Relaxed structures: I4/mmm TiAl3(101) on P63mc InN(0001)A

5 cells of TiAl3(101) on 8 of InN(0001)A, with [1-3-1] along [11-20]; the film is strained by +1.6% and −4.2% in the plane and +1.0% along its normal. The learned potential PET-MAD placed the film on the substrate, for up to three pairs of terminations. DFT then relaxed up to 6 Å on each side of the interface, with the rest of the substrate held and the rest of the film rigid, and the same atoms of each slab alone.

The interface (60 Al, 64 In, 64 N and 20 Ti atoms), relaxed in r2SCAN+rVV10:
208
Lattice="7.0808 0 0 0 12.2644 0 0 0 50.4" pbc="T T F"
N 3.545 2.076 7.184
N 1.802 5.083 7.191
N 5.282 5.09 7.188
N 0.004 8.209 7.184
N 1.742 11.222 7.188
N 5.343 11.216 7.191
In 1.969 0.907 7.804
In 5.117 0.903 7.802
In 3.544 4.084 7.767
In 7.08 4.304 7.803
In 1.576 7.035 7.802
In 5.509 7.039 7.804
In 0.004 10.216 7.767
In 3.539 10.436 7.803
N 1.759 1.03 9.96
N 5.324 1.029 9.958
N 0 4.071 9.96
N 3.54 4.085 9.988
N 1.783 7.161 9.958
N 5.299 7.162 9.96
N 0 10.217 9.988
N 3.54 10.203 9.96
In 3.541 2.064 10.64
In 1.789 5.098 10.638
In 5.292 5.098 10.639
In 0.001 8.197 10.64
In 1.752 11.23 10.639
In 5.33 11.23 10.638
In 0 2.042 10.657
In 3.541 8.174 10.657
N 0 2.044 12.806
N 3.54 2.044 12.806
N 1.77 5.11 12.806
N 5.311 5.11 12.806
N 0 8.176 12.806
N 3.54 8.176 12.806
N 1.77 11.242 12.806
N 5.311 11.242 12.806
In 1.77 1.022 13.501
In 5.311 1.022 13.501
In 0 4.088 13.501
In 3.54 4.088 13.501
In 1.77 7.154 13.501
In 5.311 7.154 13.501
In 0 10.22 13.501
In 3.54 10.22 13.501
N 1.77 1.022 15.668
N 5.311 1.022 15.668
N 0 4.088 15.668
N 3.54 4.088 15.668
N 1.77 7.154 15.668
N 5.311 7.154 15.668
N 0 10.22 15.668
N 3.54 10.22 15.668
In 0 2.044 16.362
In 3.54 2.044 16.362
In 1.77 5.11 16.362
In 5.311 5.11 16.362
In 0 8.176 16.362
In 3.54 8.176 16.362
In 1.77 11.242 16.362
In 5.311 11.242 16.362
N 0 2.044 18.529
N 3.54 2.044 18.529
N 1.77 5.11 18.529
N 5.311 5.11 18.529
N 0 8.176 18.529
N 3.54 8.176 18.529
N 1.77 11.242 18.529
N 5.311 11.242 18.529
In 1.77 1.022 19.224
In 5.311 1.022 19.224
In 0 4.088 19.224
In 3.54 4.088 19.224
In 1.77 7.154 19.224
In 5.311 7.154 19.224
In 0 10.22 19.224
In 3.54 10.22 19.224
N 1.77 1.022 21.391
N 5.311 1.022 21.391
N 0 4.088 21.391
N 3.54 4.088 21.391
N 1.77 7.154 21.391
N 5.311 7.154 21.391
N 0 10.22 21.391
N 3.54 10.22 21.391
In 0 2.044 22.085
In 3.54 2.044 22.085
In 1.77 5.11 22.085
In 5.311 5.11 22.085
In 0 8.176 22.085
In 3.54 8.176 22.085
In 1.77 11.242 22.085
In 5.311 11.242 22.085
N 1.774 5.117 24.243
N 5.3 5.104 24.235
N 7.071 8.191 24.238
N 5.321 11.257 24.243
N 7.08 2.036 24.275
N 3.559 2.052 24.251
N 3.565 8.167 24.267
N 1.771 11.214 24.256
In 1.799 1.004 24.886
In 3.539 4.095 24.947
In 7.075 4.109 24.897
In 1.755 7.171 24.898
In 3.57 10.225 24.932
In 5.3 1.008 24.977
In 5.344 7.129 24.951
In 7.062 10.219 24.973
N 1.816 0.981 27.054
N 3.528 4.101 27.114
N 7.077 4.133 27.06
N 5.375 7.081 27.115
N 1.73 7.18 27.053
N 3.598 10.212 27.098
N 7.038 10.206 27.132
N 5.307 1.007 27.177
In 0.057 2.08 27.559
In 3.548 8.129 27.61
In 1.77 5.146 27.797
In 1.766 11.192 27.759
In 3.517 2.028 27.883
In 5.317 5.073 27.962
In 0.01 8.168 27.958
In 5.306 11.2 28.074
N 3.828 7.569 29.689
N 0.344 2.153 29.785
Al 6.295 0.731 30.18
Al 3.826 3.507 30.246
Al 5.25 8.629 30.222
Al 0.774 5.939 30.291
Al 2.352 10.884 30.373
Ti 1.866 1.5 30.853
Ti 6.536 3.53 30.891
Ti 3.515 6.314 30.933
Ti 0.693 8.651 31.073
Ti 4.913 11.141 31.215
Al 4.672 1.655 32.019
Al 1.91 4.113 32.012
Al 6.095 6.612 32.04
Al 3.261 9.073 32.013
Al 0.401 11.431 32.021
Al 4.534 4.422 32.806
Al 1.652 6.863 32.855
Al 5.869 9.286 32.881
Al 2.977 11.872 32.855
Al 0.229 1.951 32.957
Al 2.812 2.283 33.781
Al 7.069 4.718 33.77
Al 4.21 7.16 33.76
Al 1.381 9.608 33.785
Al 5.614 12.072 33.781
Ti 2.575 5.012 34.628
Ti 6.811 7.463 34.639
Ti 3.962 9.96 34.626
Ti 1.129 0.114 34.684
Ti 5.388 2.581 34.658
Al 3.722 0.435 35.542
Al 0.895 2.887 35.54
Al 5.143 5.337 35.519
Al 2.311 7.787 35.524
Al 6.557 10.242 35.535
Al 6.321 0.736 36.417
Al 3.489 3.189 36.417
Al 0.656 5.642 36.417
Al 4.905 8.095 36.417
Al 2.073 10.548 36.417
Al 1.842 1.036 37.298
Al 6.091 3.489 37.298
Al 3.258 5.942 37.298
Al 0.426 8.395 37.298
Al 4.675 10.848 37.298
Ti 4.431 1.348 38.176
Ti 1.599 3.801 38.176
Ti 5.848 6.254 38.176
Ti 3.015 8.707 38.176
Ti 0.183 11.16 38.176
Al 7.014 1.661 39.045
Al 4.182 4.114 39.045
Al 1.349 6.567 39.045
Al 5.598 9.019 39.045
Al 2.765 11.472 39.045
Al 2.531 1.959 39.918
Al 6.78 4.412 39.918
Al 3.947 6.865 39.918
Al 1.115 9.318 39.918
Al 5.364 11.771 39.918
Al 5.121 2.254 40.78
Al 2.289 4.707 40.78
Al 6.537 7.16 40.78
Al 3.705 9.613 40.78
Al 0.873 12.065 40.78
Ti 3.47 0.115 41.682
Ti 0.638 2.568 41.682
Ti 4.887 5.021 41.682
Ti 2.054 7.474 41.682
Ti 6.303 9.927 41.682
Al 5.982 0.37 42.557
Al 3.15 2.823 42.557
Al 0.318 5.276 42.557
Al 4.566 7.729 42.557
Al 1.734 10.182 42.557
Al 1.394 0.482 43.3
Al 5.643 2.935 43.3
Al 2.81 5.388 43.3
Al 7.059 7.841 43.3
Al 4.226 10.293 43.3

The strained slab of I4/mmm TiAl3(101) alone (60 Al and 20 Ti atoms), relaxed in r2SCAN+rVV10:
80
Lattice="7.0808 0 0 0 12.2644 0 0 0 26.88" pbc="T T F"
Al 6.603 1.065 6.902
Al 3.769 3.519 6.902
Al 0.938 5.971 6.902
Al 5.186 8.425 6.902
Al 2.353 10.877 6.902
Ti 2.114 1.302 7.685
Ti 6.362 3.756 7.685
Ti 3.53 6.209 7.685
Ti 0.698 8.661 7.685
Ti 4.946 11.114 7.685
Al 4.692 1.657 8.599
Al 1.86 4.109 8.6
Al 6.108 6.562 8.6
Al 3.276 9.015 8.6
Al 0.444 11.468 8.6
Al 0.22 1.947 9.485
Al 4.469 4.4 9.485
Al 1.636 6.852 9.485
Al 5.885 9.305 9.485
Al 3.052 11.758 9.485
Al 2.813 2.253 10.38
Al 7.061 4.705 10.38
Al 4.229 7.158 10.381
Al 1.397 9.611 10.38
Al 5.645 12.064 10.38
Ti 1.159 0.114 11.271
Ti 5.407 2.566 11.271
Ti 2.575 5.019 11.271
Ti 6.823 7.472 11.271
Ti 3.991 9.925 11.271
Al 3.744 0.428 12.153
Al 0.911 2.881 12.153
Al 5.16 5.334 12.153
Al 2.328 7.787 12.153
Al 6.576 10.24 12.153
Al 6.337 0.733 13.039
Al 3.504 3.186 13.039
Al 0.672 5.638 13.039
Al 4.92 8.091 13.039
Al 2.088 10.544 13.039
Al 1.858 1.033 13.92
Al 6.106 3.486 13.92
Al 3.274 5.939 13.92
Al 0.442 8.391 13.92
Al 4.69 10.844 13.92
Ti 4.447 1.344 14.798
Ti 1.615 3.797 14.798
Ti 5.863 6.25 14.798
Ti 3.031 8.703 14.798
Ti 0.199 11.156 14.798
Al 7.029 1.657 15.667
Al 4.197 4.11 15.667
Al 1.365 6.563 15.667
Al 5.613 9.016 15.667
Al 2.781 11.469 15.667
Al 2.547 1.956 16.54
Al 6.795 4.409 16.54
Al 3.963 6.861 16.54
Al 1.131 9.314 16.54
Al 5.379 11.767 16.54
Al 5.137 2.25 17.402
Al 2.304 4.703 17.402
Al 6.553 7.156 17.402
Al 3.72 9.609 17.402
Al 0.888 12.062 17.402
Ti 3.486 0.112 18.304
Ti 0.654 2.564 18.304
Ti 4.902 5.017 18.304
Ti 2.07 7.47 18.304
Ti 6.318 9.923 18.304
Al 5.998 0.367 19.179
Al 3.166 2.82 19.179
Al 0.333 5.273 19.179
Al 4.582 7.725 19.179
Al 1.75 10.178 19.179
Al 1.41 0.478 19.922
Al 5.658 2.931 19.922
Al 2.826 5.384 19.922
Al 7.074 7.837 19.922
Al 4.242 10.29 19.922

The interface (60 Al, 64 In, 64 N and 20 Ti atoms), relaxed in r2SCAN+rVV10:
208
Lattice="7.0808 0 0 0 12.2644 0 0 0 50.4" pbc="T T F"
N 3.545 2.076 7.186
N 1.802 5.083 7.194
N 5.282 5.09 7.191
N 0.004 8.209 7.186
N 1.742 11.222 7.191
N 5.343 11.216 7.194
In 1.969 0.907 7.807
In 5.117 0.903 7.805
In 3.544 4.084 7.77
In 7.08 4.304 7.806
In 1.576 7.035 7.805
In 5.509 7.039 7.807
In 0.004 10.216 7.77
In 3.539 10.436 7.806
N 1.759 1.03 9.963
N 5.324 1.029 9.961
N 0 4.071 9.963
N 3.54 4.085 9.991
N 1.783 7.161 9.961
N 5.299 7.162 9.963
N 0 10.217 9.991
N 3.54 10.203 9.963
In 3.541 2.064 10.643
In 1.789 5.098 10.641
In 5.292 5.098 10.642
In 0.001 8.197 10.643
In 1.752 11.23 10.642
In 5.33 11.23 10.641
In 0 2.042 10.66
In 3.541 8.174 10.66
N 0 2.044 12.809
N 3.54 2.044 12.809
N 1.77 5.11 12.809
N 5.311 5.11 12.809
N 0 8.176 12.809
N 3.54 8.176 12.809
N 1.77 11.242 12.809
N 5.311 11.242 12.809
In 1.77 1.022 13.504
In 5.311 1.022 13.504
In 0 4.088 13.504
In 3.54 4.088 13.504
In 1.77 7.154 13.504
In 5.311 7.154 13.504
In 0 10.22 13.504
In 3.54 10.22 13.504
N 1.77 1.022 15.671
N 5.311 1.022 15.671
N 0 4.088 15.671
N 3.54 4.088 15.671
N 1.77 7.154 15.671
N 5.311 7.154 15.671
N 0 10.22 15.671
N 3.54 10.22 15.671
In 0 2.044 16.365
In 3.54 2.044 16.365
In 1.77 5.11 16.365
In 5.311 5.11 16.365
In 0 8.176 16.365
In 3.54 8.176 16.365
In 1.77 11.242 16.365
In 5.311 11.242 16.365
N 0 2.044 18.532
N 3.54 2.044 18.532
N 1.77 5.11 18.532
N 5.311 5.11 18.532
N 0 8.176 18.532
N 3.54 8.176 18.532
N 1.77 11.242 18.532
N 5.311 11.242 18.532
In 1.77 1.022 19.227
In 5.311 1.022 19.227
In 0 4.088 19.227
In 3.54 4.088 19.227
In 1.77 7.154 19.227
In 5.311 7.154 19.227
In 0 10.22 19.227
In 3.54 10.22 19.227
N 1.77 1.022 21.394
N 5.311 1.022 21.394
N 0 4.088 21.394
N 3.54 4.088 21.394
N 1.77 7.154 21.394
N 5.311 7.154 21.394
N 0 10.22 21.394
N 3.54 10.22 21.394
In 0 2.044 22.088
In 3.54 2.044 22.088
In 1.77 5.11 22.088
In 5.311 5.11 22.088
In 0 8.176 22.088
In 3.54 8.176 22.088
In 1.77 11.242 22.088
In 5.311 11.242 22.088
N 5.312 5.151 24.247
N 3.542 2.071 24.25
N 7.077 2.082 24.281
N 1.769 5.146 24.257
N 3.539 8.221 24.25
N 7.059 8.205 24.261
N 1.758 11.287 24.261
N 5.282 11.268 24.254
In 5.3 1.041 24.929
In 1.78 1.064 24.942
In 3.55 4.12 24.914
In 7.073 4.144 24.939
In 1.769 7.202 24.91
In 7.062 10.26 24.912
In 5.286 7.183 24.957
In 3.516 10.254 24.956
N 1.799 1.125 27.146
N 5.306 1.052 27.109
N 3.563 4.146 27.055
N 7.073 4.193 27.128
N 5.258 7.202 27.132
N 1.768 7.254 27.069
N 3.479 10.284 27.139
N 7.043 10.304 27.069
In 7.064 2.134 27.68
In 1.801 5.207 27.753
In 7.071 8.261 27.765
In 1.711 11.305 27.842
In 3.567 2.146 27.868
In 5.284 5.171 27.944
In 3.512 8.237 27.859
In 5.3 11.298 27.87
N 6.891 1.92 30.044
N 3.398 8.755 30.109
Al 0.962 0.415 30.216
Al 5.179 2.768 30.156
Al 4.054 10.506 30.166
Al 2.484 5.207 30.34
Al 6.631 7.81 30.314
Al 5.069 5.426 30.852
Al 2.036 7.882 31.004
Al 6.446 10.462 31.037
Al 3.531 0.699 31.11
Al 0.795 3.181 31.123
Ti 4.582 8.352 31.818
Ti 1.856 10.808 31.864
Ti 6.11 0.959 31.991
Ti 3.314 3.302 32.027
Ti 0.445 5.85 32.001
Al 3.071 6.132 32.819
Al 0.2 8.649 32.822
Al 4.479 11.079 32.803
Al 1.623 1.277 32.874
Al 5.88 3.736 32.851
Al 5.628 6.496 33.694
Al 2.791 8.939 33.683
Al 7.072 11.371 33.71
Al 4.231 1.552 33.759
Al 1.401 4.033 33.755
Al 6.827 1.884 34.621
Al 4.003 4.325 34.604
Al 1.163 6.795 34.58
Al 5.395 9.238 34.584
Al 2.576 11.676 34.586
Ti 2.336 2.184 35.484
Ti 6.578 4.661 35.477
Ti 3.751 7.1 35.468
Ti 0.916 9.541 35.48
Ti 5.171 11.988 35.464
Al 0.67 0.055 36.364
Al 4.919 2.508 36.364
Al 2.086 4.961 36.364
Al 6.335 7.413 36.364
Al 3.502 9.866 36.364
Al 3.277 0.359 37.251
Al 0.444 2.812 37.251
Al 4.693 5.265 37.251
Al 1.861 7.718 37.251
Al 6.109 10.171 37.251
Al 5.879 0.659 38.132
Al 3.046 3.112 38.132
Al 0.214 5.565 38.132
Al 4.463 8.018 38.132
Al 1.63 10.471 38.132
Ti 1.378 0.972 38.992
Ti 5.627 3.425 38.992
Ti 2.795 5.878 38.992
Ti 7.043 8.331 38.992
Ti 4.211 10.783 38.992
Al 3.964 1.29 39.879
Al 1.132 3.743 39.879
Al 5.38 6.195 39.879
Al 2.548 8.648 39.879
Al 6.796 11.101 39.879
Al 6.571 1.598 40.751
Al 3.738 4.051 40.751
Al 0.906 6.504 40.751
Al 5.154 8.957 40.751
Al 2.322 11.41 40.751
Al 2.097 1.898 41.66
Al 6.346 4.351 41.66
Al 3.513 6.803 41.66
Al 0.681 9.256 41.66
Al 4.93 11.709 41.66
Ti 4.663 2.217 42.528
Ti 1.831 4.67 42.528
Ti 6.08 7.123 42.528
Ti 3.247 9.575 42.528
Ti 0.415 12.028 42.528
Al 0.159 2.446 43.338
Al 4.407 4.899 43.338
Al 1.575 7.352 43.338
Al 5.823 9.805 43.338
Al 2.991 12.258 43.338

The strained slab of I4/mmm TiAl3(101) alone (60 Al and 20 Ti atoms), relaxed in r2SCAN+rVV10:
80
Lattice="7.0808 0 0 0 12.2644 0 0 0 26.88" pbc="T T F"
Al 1.107 0.723 6.918
Al 5.356 3.176 6.918
Al 2.523 5.629 6.918
Al 6.772 8.082 6.918
Al 3.939 10.535 6.918
Al 3.582 0.815 7.652
Al 0.749 3.268 7.652
Al 4.998 5.721 7.652
Al 2.166 8.174 7.652
Al 6.414 10.627 7.652
Ti 6.101 1.07 8.527
Ti 3.269 3.523 8.527
Ti 0.436 5.976 8.527
Ti 4.685 8.429 8.527
Ti 1.852 10.881 8.527
Al 1.616 1.388 9.455
Al 5.864 3.841 9.455
Al 3.032 6.294 9.455
Al 0.2 8.746 9.455
Al 4.448 11.199 9.455
Al 4.218 1.695 10.304
Al 1.386 4.147 10.304
Al 5.634 6.6 10.304
Al 2.802 9.053 10.304
Al 7.05 11.506 10.304
Al 6.803 1.983 11.192
Al 3.971 4.436 11.192
Al 1.138 6.889 11.192
Al 5.387 9.342 11.192
Al 2.554 11.795 11.192
Ti 2.312 2.3 12.071
Ti 6.561 4.752 12.071
Ti 3.728 7.205 12.071
Ti 0.896 9.658 12.071
Ti 5.145 12.111 12.071
Al 0.646 0.163 12.95
Al 4.895 2.615 12.95
Al 2.063 5.068 12.95
Al 6.311 7.521 12.95
Al 3.479 9.974 12.95
Al 3.253 0.467 13.837
Al 0.421 2.92 13.837
Al 4.669 5.373 13.837
Al 1.837 7.826 13.837
Al 6.085 10.279 13.837
Al 5.855 0.767 14.718
Al 3.023 3.22 14.718
Al 0.19 5.673 14.718
Al 4.439 8.126 14.718
Al 1.607 10.579 14.718
Ti 1.355 1.079 15.578
Ti 5.603 3.532 15.578
Ti 2.771 5.985 15.578
Ti 7.019 8.438 15.578
Ti 4.187 10.891 15.578
Al 3.94 1.397 16.465
Al 1.108 3.85 16.465
Al 5.356 6.303 16.465
Al 2.524 8.756 16.465
Al 6.773 11.209 16.465
Al 6.547 1.706 17.337
Al 3.715 4.159 17.337
Al 0.882 6.612 17.337
Al 5.131 9.065 17.337
Al 2.298 11.518 17.337
Al 2.074 2.005 18.246
Al 6.322 4.458 18.246
Al 3.49 6.911 18.246
Al 0.657 9.364 18.246
Al 4.906 11.817 18.246
Ti 4.64 2.324 19.114
Ti 1.808 4.777 19.114
Ti 6.056 7.23 19.114
Ti 3.224 9.683 19.114
Ti 0.391 12.136 19.114
Al 2.967 0.101 19.924
Al 0.135 2.554 19.924
Al 4.384 5.007 19.924
Al 1.551 7.46 19.924
Al 5.8 9.912 19.924

The interface (60 Al, 64 In, 64 N and 20 Ti atoms), relaxed in r2SCAN+rVV10:
208
Lattice="7.0808 0 0 0 12.2644 0 0 0 51.2" pbc="T T F"
In 5.3 1.017 6.856
In 1.76 7.149 6.856
N 5.31 1.019 9.047
N 1.769 7.151 9.047
N 1.77 1.018 9.261
N 3.542 4.084 9.262
N 7.08 4.084 9.256
N 5.31 7.15 9.261
N 0.002 10.217 9.262
N 3.539 10.216 9.256
In 0.01 2.048 9.724
In 3.529 2.047 9.727
In 1.77 5.094 9.726
In 5.311 5.106 9.669
In 3.55 8.18 9.724
In 7.07 8.179 9.727
In 1.771 11.238 9.669
In 5.311 11.226 9.726
N 3.55 2.038 11.927
N 7.071 2.038 11.925
N 1.77 5.12 11.926
N 5.31 5.11 11.911
N 0.009 8.171 11.927
N 3.531 8.17 11.925
N 1.77 11.242 11.911
N 5.311 11.252 11.926
In 1.77 1.017 12.544
In 3.545 4.089 12.544
In 7.077 4.089 12.544
In 5.311 7.149 12.544
In 0.004 10.221 12.544
In 3.537 10.221 12.544
In 5.311 1.021 12.576
In 1.771 7.153 12.576
N 1.77 1.022 14.733
N 5.311 1.022 14.733
N 0 4.088 14.733
N 3.54 4.088 14.733
N 1.77 7.154 14.733
N 5.311 7.154 14.733
N 0 10.22 14.733
N 3.54 10.22 14.733
In 0 2.044 15.427
In 3.54 2.044 15.427
In 1.77 5.11 15.427
In 5.311 5.11 15.427
In 0 8.176 15.427
In 3.54 8.176 15.427
In 1.77 11.242 15.427
In 5.311 11.242 15.427
N 0 2.044 17.594
N 3.54 2.044 17.594
N 1.77 5.11 17.594
N 5.311 5.11 17.594
N 0 8.176 17.594
N 3.54 8.176 17.594
N 1.77 11.242 17.594
N 5.311 11.242 17.594
In 1.77 1.022 18.289
In 5.311 1.022 18.289
In 0 4.088 18.289
In 3.54 4.088 18.289
In 1.77 7.154 18.289
In 5.311 7.154 18.289
In 0 10.22 18.289
In 3.54 10.22 18.289
N 1.77 1.022 20.456
N 5.311 1.022 20.456
N 0 4.088 20.456
N 3.54 4.088 20.456
N 1.77 7.154 20.456
N 5.311 7.154 20.456
N 0 10.22 20.456
N 3.54 10.22 20.456
In 0 2.044 21.15
In 3.54 2.044 21.15
In 1.77 5.11 21.15
In 5.311 5.11 21.15
In 0 8.176 21.15
In 3.54 8.176 21.15
In 1.77 11.242 21.15
In 5.311 11.242 21.15
N 0 2.044 23.317
N 3.54 2.044 23.317
N 1.77 5.11 23.317
N 5.311 5.11 23.317
N 0 8.176 23.317
N 3.54 8.176 23.317
N 1.77 11.242 23.317
N 5.311 11.242 23.317
In 1.77 1.022 24.012
In 5.311 1.022 24.012
In 0 4.088 24.012
In 3.54 4.088 24.012
In 1.77 7.154 24.012
In 5.311 7.154 24.012
In 0 10.22 24.012
In 3.54 10.22 24.012
N 1.758 1.024 26.157
N 5.289 1.037 26.162
N 3.569 4.12 26.205
N 7.066 4.118 26.237
N 1.706 7.198 26.167
N 5.322 7.156 26.245
N 3.524 10.227 26.194
N 7.057 10.187 26.202
In 0 2.034 26.798
In 3.505 2.056 26.805
In 1.789 5.164 26.799
In 3.505 8.167 26.812
In 5.308 11.248 26.825
In 5.306 5.14 26.918
In 1.73 11.244 26.877
In 7.065 8.195 27.039
N 1.847 5.248 28.942
N 3.637 2.043 28.975
N 6.91 1.992 28.957
N 3.312 8.081 28.965
N 1.724 11.333 29.002
N 5.189 11.585 28.974
Al 5.249 1.165 29.175
N 0.103 7.891 29.243
Al 1.803 7.044 29.537
In 0.143 4.059 29.566
N 5.306 5.164 29.611
In 3.516 10.227 29.595
In 1.842 1.101 29.875
In 3.389 4.032 29.873
In 5.038 7.353 30.002
In 6.946 10.995 30.162
Al 0.185 8.412 31.091
Ti 5.475 4.854 31.587
Al 2.402 10.723 31.934
Al 0.884 3.434 32.078
Ti 2.525 8.054 32.305
Ti 5.044 10.104 32.32
Ti 0.8 0.532 32.502
Ti 3.457 2.868 32.463
Al 2.608 5.405 32.62
Al 4.976 7.364 33.14
Al 3.605 0.226 33.236
Al 5.992 2.319 33.236
Al 0.535 9.794 33.327
Al 0.484 7.022 33.878
Al 4.649 4.573 34.189
Al 3.263 9.584 34.236
Al 6.04 11.919 34.166
Al 1.757 2.16 34.289
Al 0.152 4.334 34.911
Al 3.011 6.833 34.953
Al 5.8 9.191 35.029
Al 1.59 11.708 34.993
Al 4.317 1.921 35.131
Ti 5.598 6.488 35.837
Ti 6.922 1.558 35.916
Ti 2.7 4.059 35.906
Ti 1.305 8.914 35.887
Ti 4.143 11.409 35.941
Al 1.072 6.173 36.705
Al 2.439 1.25 36.826
Al 5.324 3.755 36.769
Al 3.896 8.609 36.794
Al 6.737 11.062 36.776
Al 5.071 0.959 37.664
Al 0.822 3.412 37.664
Al 3.654 5.864 37.664
Al 6.487 8.317 37.664
Al 2.238 10.77 37.664
Al 0.592 0.659 38.544
Al 3.424 3.112 38.544
Al 6.256 5.564 38.544
Al 2.008 8.017 38.544
Al 4.84 10.47 38.544
Ti 3.181 0.347 39.422
Ti 6.013 2.8 39.422
Ti 1.765 5.253 39.422
Ti 4.597 7.706 39.422
Ti 0.349 10.159 39.422
Al 5.763 0.034 40.291
Al 1.515 2.487 40.291
Al 4.347 4.94 40.291
Al 0.099 7.393 40.291
Al 2.931 9.846 40.291
Al 4.113 2.189 41.164
Al 6.946 4.642 41.164
Al 2.697 7.095 41.164
Al 5.529 9.547 41.164
Al 1.281 12 41.164
Al 6.703 1.894 42.027
Al 2.454 4.347 42.027
Al 5.287 6.8 42.027
Al 1.038 9.253 42.027
Al 3.871 11.706 42.027
Ti 2.22 1.58 42.928
Ti 5.052 4.033 42.928
Ti 0.804 6.486 42.928
Ti 3.636 8.939 42.928
Ti 6.468 11.391 42.928
Al 4.732 1.325 43.804
Al 0.483 3.778 43.804
Al 3.316 6.231 43.804
Al 6.148 8.683 43.804
Al 1.9 11.136 43.804
Al 0.143 1.213 44.547
Al 2.976 3.666 44.547
Al 5.808 6.119 44.547
Al 1.56 8.572 44.547
Al 4.392 11.025 44.547
